Trigonal K2LiIrBr6 from first principles

This crystal was modelled from Cs2LiIrBr6 (P-3m1; itself a constructed crystal) by replacing Cs by K.

How was it computed?
Our DFT code relaxed the cell in r2SCAN, with our DFT code's soft PAW datasets, plane waves to 500 eV, Gaussian smearing of 0.02 eV. That geometry also served for the hybrid HSE06 (our DFT code). A copy was also relaxed with PBEsol (our DFT code).

Computing times, on virtual CPUs of a shared AMD EPYC server
Method | k-points | One run
r2SCAN (our DFT code) | 4×4×4 | 31 s on 1 CPU
PBEsol (our DFT code) | 4×4×4 | 22 s on 1 CPU
rSCAN (GPAW) | 4×4×4 | not given
TM (VASP) | 4×4×4 | not given
DD-PBE0 (VASP) | 2×2×2 | not given
HSE06 (our DFT code) | 3×3×3 | 70 s on 1 CPU
One run is the wall time to compute the 10-atom cell from scratch, at fixed geometry with those k-points, plus any analysis of its bands, orbitals and charges, which differs between methods. One run of DD-PBE0 (VASP) leaves out the run for its permittivity. Semilocal runs correct the energies, forces and stresses of HSE06 (our DFT code) for a coarse k-mesh, and a single run's time leaves them out.

A machine-learned potential finds that this structure, once disturbed, distorts and gains at least 6 meV per atom. Spin-orbit coupling is left out of the properties listed below, though the crystal holds Ir. The formation energy's elemental references include the Br2 molecule. The HSE06 k-mesh is coarse, which can put its gap about 0.05 eV off.

What does the calculation predict?
Method | Band gap (eV) | Formation energy (eV/atom) | Volume per atom (Å³) | Mean static permittivity
r2SCAN | 1.98 | −1.411 | 29.92 | 9.3
HSE06 | 3.04 | n/a | n/a | n/a
PBEsol | 1.57 | −1.255 | 28.99 | 10.4

In r2SCAN the gap is indirect; the valence edge is mainly Ir d and Br p; the conduction edge is mainly Ir d and Br p. The hybrid DD-PBE0 in the program VASP disagrees on the band gap, giving 4.34 eV. The machine-learned potential PET-OMat-S disagrees on the volume per atom, giving 32.07 Å³.

What is known of its stability?
At 0 K, r2SCAN finds it unstable, with imaginary vibration at the zone centre (down to 26i cm⁻¹).

Where are the atoms?
The crystal is trigonal (P-3m1). Its primitive cell in POSCAR format:
K2LiIrBr6
1.0
7.3028 0 0
-3.6514 6.3244 0
0 0 6.4778
Li Br K Ir
1 6 2 1
Direct
0 0 0
0.3215 0.1607 0.7265
0.6785 0.8393 0.2735
0.8393 0.1607 0.7265
0.1607 0.8393 0.2735
0.8393 0.6785 0.7265
0.1607 0.3215 0.2735
0.6667 0.3333 0.3171
0.3333 0.6667 0.6829
0 0 0.5